Relaxed structures: amorphous Zn68W20In12 oxide

A learned potential made each cell by melting and quenching, and DFT then relaxed it at 0 K.

A cell of the glass, with its volume free (In4O57W8Zn27), relaxed in r2SCAN+rVV10:
96
Lattice="11.0086 0 0 0 11.0086 0 0 0 11.0086" pbc="T T T"
O 6.271 10.283 0.013
O 4.604 1.585 0.205
W 7.915 10.935 0.165
Zn 5.44 3.489 0.349
O 10.585 1.012 0.369
Zn 10.154 5.501 0.378
O 0.852 4.411 0.723
O 8.949 9.563 0.696
O 3.684 4.231 0.797
O 1.047 9.473 0.837
Zn 9.562 2.422 0.974
O 10.309 7.266 1.069
O 7.623 6.396 1.235
O 3.7 10.129 1.187
O 7.954 1.229 1.359
O 9.249 4.157 1.395
O 6.72 3.627 1.618
Zn 0.677 0.255 1.733
W 4.045 0.754 1.728
O 2.449 1.623 2.041
Zn 8.677 8.094 2.07
W 7.659 5.008 2.31
In 0.824 8.035 2.354
O 5.506 0.818 2.746
O 1.891 6.355 2.669
Zn 1.117 4.682 2.766
O 7.069 8.71 2.852
O 6.277 5.455 3.504
Zn 6.554 10.368 3.498
O 0.418 0.319 3.606
O 8.934 5.427 3.635
O 10.077 8.36 3.597
O 3.281 11.001 3.82
Zn 6.168 7.385 3.851
O 0.775 3.42 4.039
O 4.385 8.089 4.041
O 8.195 0.223 4.221
In 1.876 1.678 4.268
O 7.549 3.048 4.283
O 1.865 8.763 4.338
O 3.696 2.846 4.622
Zn 2.015 6.778 4.611
Zn 11.007 9.763 4.592
W 3.667 9.526 4.806
O 3.49 5.686 5.122
In 9.404 6.978 5.061
W 8.267 1.708 5.161
O 0.309 6.067 5.225
O 5.454 10.219 5.193
Zn 7.183 4.954 5.265
Zn 10.643 4.155 5.422
O 9.98 2.059 5.537
O 7.302 7.022 5.457
W 3.991 4.137 5.802
O 5.742 4.074 6.349
O 8.819 4.634 6.334
O 1.825 1.313 6.438
O 10.464 9.839 6.457
Zn 11.005 0.651 6.61
O 3.298 9.508 6.569
O 7.493 1.34 6.796
Zn 6.222 10.742 6.869
O 2.949 3.824 7.191
Zn 0.504 6.237 7.213
O 9.596 7.094 7.212
Zn 6.595 7.447 7.182
O 11.001 4.41 7.511
O 4.966 6.448 7.528
O 1.659 7.624 7.507
Zn 2.962 0.187 7.6
Zn 9.022 8.917 7.801
Zn 1.208 2.89 7.851
Zn 0.789 9.237 7.878
O 7.017 9.224 7.911
O 4.853 0.259 8.226
W 9.093 5.167 8.178
O 10.692 1.608 8.259
Zn 8.803 1.895 8.315
Zn 5.814 4.888 8.284
O 7.457 5.981 8.384
In 3.389 7.257 8.428
O 8.582 3.644 8.986
O 10.297 9.49 9.148
O 1.827 10.551 9.056
Zn 4.89 1.815 9.196
Zn 5.562 9.607 9.33
O 8.225 0.55 9.533
O 5.369 3.555 9.467
O 10.099 5.902 9.516
O 2.195 2.843 9.649
Zn 0.125 0.357 9.674
O 2.476 5.747 9.67
O 4.016 8.622 9.765
Zn 2.61 9.598 10.624
W 2.326 4.295 10.686
Zn 10.483 8.603 10.752

A cell of the glass, with its volume free (In6O61W8Zn28), relaxed in r2SCAN+rVV10:
103
Lattice="11.0629 0 0 0 11.0629 0 0 0 11.0629" pbc="T T T"
W 7.389 9.124 0.012
O 9.116 1.411 0.076
O 8.28 4.72 0.082
O 3.356 0.768 0.276
Zn 7.938 2.884 0.331
O 6.562 7.425 0.332
Zn 10.826 8.644 0.329
O 4.153 9.085 0.255
W 3.985 7.185 0.359
O 9.058 9.606 0.539
O 2.264 7.018 0.65
O 4.835 5.498 0.667
Zn 0.539 6.053 0.95
O 3.97 3.11 1.587
Zn 5.005 10.255 1.596
In 9.859 0.351 1.65
O 5.776 1.055 1.699
O 0.519 10.189 1.7
Zn 2.152 0.162 1.802
O 6.726 9.334 1.902
O 0.994 4.638 2.106
O 10.661 7.464 2.115
O 7.836 2.787 2.315
O 4.408 7.357 2.289
Zn 6.454 7.392 2.4
O 10.772 1.935 2.55
Zn 10.34 3.736 2.487
Zn 4.685 5.133 2.638
Zn 2.328 3.27 2.667
O 3.521 10.155 2.779
Zn 0.674 8.751 3.031
W 6.878 1.412 3.061
O 8.285 0.202 3.166
O 2.257 1.443 3.367
O 6.322 5.799 3.524
Zn 9.507 6.796 3.475
O 9.434 4.852 3.7
Zn 1.621 5.535 3.815
Zn 7.588 4.321 3.923
O 3.364 4.582 3.869
Zn 7.159 9.635 3.893
In 3.615 8.347 3.963
O 7.989 7.816 4.069
O 1.762 7.409 4.192
O 5.902 0.272 4.309
Zn 0.529 1.8 4.305
O 6.429 2.76 4.319
In 3.718 0.397 4.479
O 5.636 8.349 4.514
O 1.034 3.697 4.762
O 0.268 9.489 4.819
O 10.54 6.698 5.346
W 6.625 6.92 5.372
O 3.131 9.749 5.404
Zn 2.923 3.611 5.535
Zn 10.482 4.588 5.491
O 10.393 1.013 5.577
O 7.583 5.371 5.699
O 3.908 1.853 5.961
Zn 5.91 1.962 6.016
W 0.371 8.132 5.972
O 9.255 3.258 6.336
O 5.136 6.462 6.319
O 7.677 0.825 6.466
O 7.386 7.859 6.749
W 9.271 1.496 6.879
O 1.781 7.841 7.108
O 0.39 4.882 7.194
Zn 3.224 9.222 7.183
O 3.069 4.319 7.32
O 10.323 8.765 7.251
O 6.055 3.314 7.374
In 7.838 4.432 7.639
Zn 4.798 4.82 7.743
Zn 3.176 1.498 7.765
Zn 8.965 7.654 8.024
O 1.509 2.367 8.074
O 4.894 9.327 8.116
O 10.219 0.683 8.291
O 9.155 5.821 8.261
O 2.514 10.751 8.26
W 1.407 4.194 8.437
In 5.902 7.618 8.402
O 8.348 2.483 8.58
Zn 0.63 10.569 8.656
O 6.275 5.604 8.77
Zn 6.462 2.039 8.874
O 4.689 1.313 9.158
O 1.934 5.673 9.344
Zn 1.205 7.413 9.274
O 7.765 8.45 9.395
O 4.192 7.084 9.636
Zn 10.06 2.166 9.686
O -0.001 3.782 9.726
In 4.068 10.421 9.698
O 0.873 9.18 9.887
O 3.142 3.391 10.049
Zn 9.725 5.293 10.024
O 10.728 6.847 10.509
O 6.377 10.475 10.554
O 5.999 2.955 10.686
Zn 6.554 5.394 10.728
W 4.226 2.432 11.007

A cell of the glass, with its volume free (In4O57W8Zn27), relaxed in r2SCAN+rVV10:
96
Lattice="10.6593 0 0 0 10.6593 0 0 0 10.6593" pbc="T T T"
O 1.919 8.319 0.141
O 3.693 3.143 0.264
O 1.567 0.648 0.498
O 5.499 5.6 0.487
O 5.444 8.121 0.497
Zn 5.607 2.738 0.623
O 0.595 3.197 0.647
O 9.653 10.495 0.683
Zn 3.536 1.21 0.795
O 1.462 5.775 0.779
W 10.62 1.417 0.887
Zn 3.626 8.966 0.888
Zn 6.369 9.873 0.895
O 8.646 2.235 1.15
O 9.649 7.187 1.431
W 8.177 3.918 1.508
Zn 2.353 4.003 1.547
O 5.479 0.887 1.561
Zn 9.25 8.959 1.849
W 5.021 6.61 1.91
O 6.528 3.669 2.134
Zn 0.176 5.921 2.325
O 3.663 5.509 2.419
O 7.461 9.43 2.472
O 3.139 2.297 2.584
O 4.127 8.13 2.551
O 0.039 1.623 2.715
O 9.313 4.596 2.67
O 6.42 6.427 3.012
Zn 6.522 0.527 3.269
O 1.403 4.482 3.349
O 10.334 9.518 3.463
O 1.186 7.168 3.713
Zn 9.604 0.543 4.058
In 6.974 8.092 4.117
W 3.847 2.6 4.204
Zn 2.718 5.812 4.154
O 7.933 1.342 4.369
O 8.962 7.435 4.426
In 0.484 3.058 4.484
O 5.107 1.417 4.557
O 4.458 4.218 4.585
W 10.603 8.112 4.628
O 6.304 9.848 4.88
O 9.155 4.118 5.24
O 2.51 2.208 5.323
O 0.061 1.282 5.505
Zn 7.741 2.712 5.655
O 3.043 9.566 5.659
Zn 4.696 10.339 5.776
O 6.24 7.024 5.858
Zn 1.81 0.302 5.977
O 3.329 6.176 5.964
O 0.315 9.238 5.993
O 0.177 6.693 6.199
Zn 7.31 0.115 6.312
O 0.787 4.177 6.333
Zn 5.256 5.194 6.34
W 9.796 5.123 6.592
Zn 3.033 7.929 6.62
O 6.636 3.758 6.717
O 8.458 6.297 6.94
O 8.025 8.978 6.856
Zn 2.445 4.753 7.038
O 5.5 0.646 7.284
O 8.322 1.406 7.332
W 7.004 7.614 7.477
In 10.3 0.963 7.641
O 4.096 3.936 7.608
Zn 5.395 2.511 7.667
Zn 0.033 8.101 7.692
O 1.697 0.83 7.873
O 5.467 8.492 8.04
O 9.421 4.222 8.156
O 2.005 8.081 8.242
O 6.281 5.939 8.267
Zn 7.337 4.351 8.594
O 10.349 9.736 8.703
O 1.665 4.83 8.924
Zn 5.351 10.287 8.922
O 10.628 6.769 9.227
O 7.933 7.755 9.221
Zn 7.911 1.592 9.342
In 1.837 9.987 9.304
Zn 3.645 4.265 9.429
O 6.436 2.83 9.503
Zn 0.182 3.711 9.455
O 3.504 6.335 9.547
O 9.941 1.846 9.628
Zn 5.363 6.93 9.633
Zn 8.716 9.541 9.63
W 1.723 6.675 9.887
O 7.092 10.526 9.852
O 3.807 10.355 10.132
Zn 9.007 6.675 10.396
O 8.292 4.83 10.596

A cell of the glass, with its volume free (In6O61W8Zn28), relaxed in r2SCAN+rVV10:
103
Lattice="11.0282 0 0 0 11.0282 0 0 0 11.0282" pbc="T T T"
O 9.643 6.037 0.114
Zn 5.339 8.693 0.084
O 3.751 10.039 0.12
In 0.238 4.643 0.341
O 9.466 0.003 0.547
O 0.682 9.935 0.486
O 5.091 2.268 0.616
O 6.85 6.927 0.577
O 6.484 10.318 0.633
O 7.475 4.431 0.91
Zn 4.792 0.401 1.022
O 10.25 3.019 1.013
Zn 8.677 7.194 1.258
Zn 2.393 9.678 1.466
O 1.852 4.862 1.684
O 7.817 1.823 1.762
O 2.554 7.733 1.806
W 10.452 10.145 1.9
In 6.222 3.231 2.081
O 5.273 8.35 2.134
O 9.399 8.714 2.052
Zn 7.244 0.029 2.244
O 2.779 0.431 2.346
O 5.229 5.34 2.279
W 6.144 6.802 2.594
Zn 9.509 2.356 2.651
W 1.92 6.365 2.718
O 5.226 0.425 3.041
O 7.95 6.55 2.984
O 0.85 9.581 2.956
O 0.209 6.701 3.063
O 9.962 0.379 3.151
O 4.456 2.976 3.339
W 3.409 1.528 3.632
O 7.363 9.812 3.789
O 7.118 3.641 3.946
O 1.853 2.312 4.031
Zn 9.559 7.157 3.983
In 5.145 9.612 4.037
O 2.809 6.258 4.252
O 5.77 7.25 4.344
O 10.054 2.694 4.44
Zn 1.448 9.322 4.716
O 9.489 8.832 4.927
Zn 5.59 3.31 5.035
O 3.396 9.175 4.976
Zn 10.38 0.819 5.102
Zn 0.66 3.407 5.084
O 3.807 0.999 5.334
O 9.683 5.782 5.324
In 8.546 3.98 5.377
W 7.987 9.654 5.557
Zn 5.669 6.172 5.925
Zn 3.186 7.435 5.892
O 0.738 10.76 5.908
O 6.139 10.042 5.965
O 4.615 4.556 6.083
O 8.751 0.148 6.197
O 1.384 4.618 6.212
Zn 0.417 6.224 6.238
O 1.244 7.947 6.16
Zn 2.367 0.44 6.624
O 6.489 2.324 6.605
O 7.234 5.227 6.695
O 7.786 8.243 6.786
Zn 8.691 6.512 6.933
O 9.43 2.982 6.992
Zn 3.004 4.091 7.087
O 4.776 7.46 7.142
Zn 4.987 1.361 7.211
Zn 4.845 9.402 7.305
O 1.707 2.234 7.367
Zn 0.615 9.352 7.426
Zn 8.139 1.683 7.529
Zn 5.913 4.041 7.668
O 3.869 10.971 7.803
O 10.355 6.085 7.922
O 4.308 2.968 8.243
Zn 10.129 4.189 8.237
Zn 6.519 7.681 8.289
O 2.915 5.639 8.375
O 2.388 8.523 8.688
O 1.306 0.015 8.757
O 10.257 9.108 8.754
W 1.146 1.976 9.07
O 7.977 6.785 9.22
O 5.847 9.232 9.152
O 7.601 1.255 9.312
O 10.417 1.473 9.454
O 0.632 3.77 9.451
W 2.704 6.956 9.51
Zn 3.014 10.385 9.476
O 8.64 4.044 9.626
O 5.981 4.828 9.568
In 10.189 7.28 9.566
Zn 6.87 10.677 9.832
Zn 10.652 10.558 9.933
Zn 4.365 2.749 10.059
O 2.444 1.918 10.28
W 7.496 5.294 10.362
O 1.154 6.56 10.422
O 4.135 7.106 10.522
In 8.801 2.046 10.841

A cell of the glass, with its volume free (In4O57W8Zn27), relaxed in r2SCAN+rVV10:
96
Lattice="10.9204 0 0 0 10.9204 0 0 0 10.9204" pbc="T T T"
O 3.55 7.562 0.07
O 6.483 2.112 0.343
O 8.493 10.35 0.362
Zn 3.353 5.694 0.529
O 3.934 1.742 0.748
O 5.358 10.076 0.652
Zn 0.135 1.226 0.817
Zn 7.966 1.128 0.907
O 9.453 2.368 0.86
Zn 0.7 6.312 0.973
O 2.674 10.05 0.964
W 4.037 8.933 1.144
O 5.892 7.581 1.264
O 4.854 4.603 1.386
O 7.867 5.098 1.396
W 6.192 5.836 1.374
O 9.163 7.762 1.497
O 1.526 2.334 1.577
Zn 5.266 2.617 1.82
O 10.422 4.774 1.764
Zn 2.725 0.82 2.042
O 2.22 5.37 1.958
O 1.018 7.741 2.153
Zn 8.947 3.424 2.396
O 0.088 10.891 2.523
Zn 9.085 6.096 2.58
O 3.931 8.537 2.93
In 1.294 3.855 3.024
O 8.427 1.3 3.144
O 6.127 5.926 3.277
Zn 2.092 6.739 3.467
In 10.57 8.42 3.452
O 5.581 2.664 3.684
O 8.888 9.726 3.695
O 3.195 0.372 3.79
W 10.075 0.766 3.83
O 10.76 2.417 3.977
O 8.211 3.967 4.075
Zn 4.936 7.249 4.169
O 0.655 5.472 4.324
O 9.218 6.966 4.324
Zn 7.239 2.06 4.543
Zn 6.307 4.476 4.516
Zn 2.928 9.597 4.525
Zn 3.9 1.928 4.592
O 6.339 8.429 4.582
O 2.492 3.303 4.718
Zn 9.71 4.956 4.824
O 3.401 6.44 4.815
O 1.204 8.749 4.799
W 7.612 9.546 5.024
O 6.889 0.212 5.263
O 10.324 0.054 5.442
Zn 3.55 4.747 5.693
Zn 1.062 3.39 6.113
O 5.325 4.129 6.124
Zn 0.938 6.186 6.151
O 3.831 9.04 6.237
O 4.467 1.644 6.435
Zn 8.976 7.097 6.425
Zn 0.444 9.398 6.439
O 7.484 2.602 6.515
O 10.354 4.431 6.539
O 8.34 8.992 6.54
O 10.778 7.563 7.029
O 2.128 4.939 7.059
O 7.796 5.831 7.119
O 0.672 1.932 7.282
W 5.8 2.486 7.256
Zn 8.7 4.081 7.398
O 1.42 10.317 7.808
W 3.852 8.444 7.916
O 5.022 7.053 8.058
O 2.294 7.73 8.358
O 6.12 1.194 8.52
W 1.278 0.982 8.657
O 5.487 3.653 8.654
Zn 1.568 4.674 8.834
Zn 4.618 5.362 8.896
Zn 7.294 6.272 8.854
Zn 0.432 7.42 8.881
O 4.339 9.757 9.011
O 2.964 1.36 9.194
O 8.513 4.155 9.342
O 0.895 3.043 9.726
O 7.898 7.881 9.763
O 3.195 4.612 9.918
O 0.15 0.518 9.983
O 0.339 5.839 10.036
In 4.909 0.672 10.133
Zn 6.864 3.586 10.119
O 10.583 8.706 10.115
O 6.198 5.582 10.328
In 10.15 4.016 10.58
Zn 2.609 2.903 10.808
W 8.993 8.694 10.884

A cell of the glass, with its volume free (In6O61W8Zn28), relaxed in r2SCAN+rVV10:
103
Lattice="10.7464 0 0 0 10.7464 0 0 0 10.7464" pbc="T T T"
Zn 2.011 7.545 0.022
O 8.911 0.746 0.423
O 2.346 2.959 0.414
Zn 7.188 10.359 0.367
Zn 10.15 6.844 0.609
W 0.916 4.021 0.897
In 10.218 9.97 0.948
O 1.244 0.425 1.044
O 7.113 3.439 1.101
O 4.641 5.312 1.196
O 5.771 8.554 1.236
Zn 8.265 4.923 1.399
O 0.502 8.195 1.426
O 3.151 7.519 1.532
O 8.486 8.421 1.498
W 2.917 0.823 1.632
Zn 8.05 1.897 1.76
O 10.137 5.291 1.845
O 4.442 1.928 2.092
O 0.297 2.93 2.127
Zn 5.404 3.642 2.145
O 2.004 5.079 2.072
O 6.987 0.277 2.253
O 3.507 10.079 2.343
W 7.004 7.926 2.418
O 7.263 6.169 2.494
W 3.722 6.233 2.586
Zn 5.306 0.395 3.095
O 10.125 10.337 3.119
O 2.186 1.534 3.312
Zn 0.598 8.759 3.32
O 5.016 7.274 3.431
Zn 0.181 1.397 3.492
O 9.026 2.197 3.452
O 4.23 4.537 3.601
In 0.434 5.58 3.637
O 6.758 3.579 3.714
Zn 8.273 10.504 3.715
O 2.495 6.638 4.03
O 7.259 8.792 3.976
Zn 2.908 3.222 4.095
Zn 3.858 8.659 4.368
O 1.967 9.277 4.593
O 9.146 4.706 4.657
O 10.473 7.273 4.695
W 8.16 3.122 4.818
O 4.588 10.493 4.767
O 1.451 4.364 4.97
Zn 5.661 4.739 5.036
O 7.737 0.926 5.215
In 2.541 0.436 5.431
O 0.555 1.313 5.54
O 6.917 6.345 5.615
O 3.421 2.287 5.712
Zn 2.778 5.818 5.805
Zn 6.068 0.154 5.924
Zn 0.981 8.259 5.959
In 9.144 6.33 6.08
O 6.818 3.388 6.165
Zn 9.583 0.641 6.268
O 9.278 2.721 6.344
O 4.443 7.875 6.255
In 0.525 3.306 6.482
O 4.416 5.139 6.461
O 6.699 9.223 6.742
W 6.143 7.499 6.796
O 10.435 9.47 6.954
O 1.851 6.971 7.139
O 2.193 10.014 7.249
In 4.094 3.311 7.363
O 5.635 1.205 7.549
Zn 7.439 2.135 7.539
O 10.245 5.122 7.451
O 8.316 7.509 7.545
O 8.619 0.596 7.972
O 1.938 3.84 7.957
Zn 3.192 8.197 7.976
Zn 8.264 9.487 8.163
O 3.308 1.559 8.442
Zn 1.188 5.658 8.436
O 5.993 6.828 8.455
W 0.689 9.991 8.454
O 4.599 9.57 8.709
O 0.538 1.027 8.854
W 4.705 0.569 9.089
O 8.098 3.114 9.072
Zn 9.297 4.597 9.065
O 4.906 3.797 9.238
Zn 1.826 2.443 9.347
Zn 9.364 1.654 9.534
Zn 7.833 7.245 9.459
O 1.816 9.009 9.49
O 3.694 7.134 9.643
O 10.054 9.368 9.573
O 7.127 9.002 9.752
Zn 4.364 5.418 9.947
O 6.136 1.071 10.128
Zn 6.459 3.119 10.075
Zn 5.25 8.23 10.123
O 10.58 3.469 10.208
O 1.041 5.811 10.384
O 8.706 5.919 10.399
O 3.684 0.484 10.678
